Relaxed structures: In0.4375Ga0.5625As0.625P0.375/In0.4375Al0.375Ga0.1875P on GaAs(001)

Each layer is strained to the substrate's lattice, and an alloy is one quasirandom cell.

A superlattice of the two layers (Al11As13Ga16In21P35), relaxed in r2SCAN:
96
Lattice="7.9917 0 0 0 7.9917 0 0 0 34.4654" pbc="T T T"
In 4.04 0.016 0.743
In 7.945 0.017 0.702
In 7.979 3.973 0.734
Ga 4.013 3.963 0.766
P 2.091 3.899 2.167
P 5.903 3.93 2.189
As 1.979 0.096 2.311
P 6.011 0.086 2.309
Ga 6.008 2.047 3.623
Ga 1.985 2.095 3.701
In 1.995 5.904 3.712
In 5.994 5.967 3.688
P 7.958 2.129 5.002
As 4.033 2.026 5.107
P 7.978 5.876 5.217
As 4.006 5.991 5.329
In 7.969 0.059 6.511
Ga 7.921 3.946 6.547
Ga 4.018 0.067 6.601
Ga 4.061 3.948 6.638
As 1.979 3.9 7.919
As 2.081 0.108 8.033
P 6.005 3.973 8.006
As 5.91 0.003 8.121
Ga 5.974 2.076 9.432
Ga 2.029 2.045 9.469
Ga 5.961 5.895 9.452
In 2.027 5.962 9.497
As 7.987 2.023 10.789
As 4.011 2.116 10.902
As 7.878 5.978 10.94
As 4.103 5.867 11.06
In 4.06 0.055 12.484
In 7.925 0.066 12.468
Ga 4.014 3.924 12.544
In 7.985 3.937 12.524
As 1.987 0.093 14.042
P 2.097 3.894 13.952
P 5.902 3.871 13.969
P 6.004 0.131 14.084
In 5.995 5.965 15.391
Ga 6.002 2.04 15.464
Ga 1.989 2.068 15.466
In 2.005 5.922 15.472
P 7.989 2.121 16.801
As 3.996 2.01 16.919
P 7.963 5.882 16.945
As 4.035 5.998 17.067
In 7.969 0.034 18.292
Al 7.965 3.974 18.301
Al 4.016 0.034 18.39
Al 4.023 3.974 18.389
P 1.981 4.051 19.607
P 6.013 3.957 19.717
P 2.083 7.93 19.72
P 5.906 0.037 19.817
Ga 2.019 5.957 21.026
Al 5.976 5.965 21.041
In 2.019 2.031 21.139
Al 5.972 2.027 21.144
P 0.004 5.989 22.302
P 3.996 5.879 22.393
P 7.892 1.994 22.507
P 4.096 2.102 22.597
Al 4.007 4.059 23.926
In 7.977 4.061 23.941
In 4.009 7.921 23.924
In 7.979 7.916 23.94
P 2.108 4.098 25.347
P 5.879 4.112 25.368
P 2.003 7.889 25.46
P 5.989 7.883 25.483
In 2.033 2.029 26.832
In 5.955 2.034 26.836
Ga 2.032 5.96 26.822
Ga 5.96 5.962 26.827
P 7.981 5.88 28.101
P 4.008 5.987 28.211
P 0 2.098 28.319
P 3.991 1.991 28.43
Al 4.008 4.051 29.617
Al 7.975 4.056 29.614
Al 4.011 7.925 29.631
In 7.966 7.919 29.632
P 2 4.13 30.892
P 5.987 4.035 30.968
P 2.107 7.854 31.009
P 5.872 7.959 31.099
In 2.038 2.03 32.311
Al 5.954 2.041 32.314
Ga 2.042 5.953 32.404
Al 5.961 5.952 32.399
P 7.888 2.005 33.636
P 0.002 5.981 33.656
P 4.099 2.108 33.777
P 4.005 5.875 33.798
